Relaxed crystal structures

CuZnBeInSe4 (I-4), relaxed in r2SCAN+rVV10:
{"group": "I-4", "cell": {"a": 5.578, "c": 11.201}, "sites": [["Zn", "2a", 0, 0, 0], ["Cu", "2c", 0, 0.5, 0.25], ["Be", "2b", 0, 0, 0.5], ["In", "2d", 0, 0.5, 0.75], ["Se", "8g", 0.219, 0.2489, 0.3851]]}
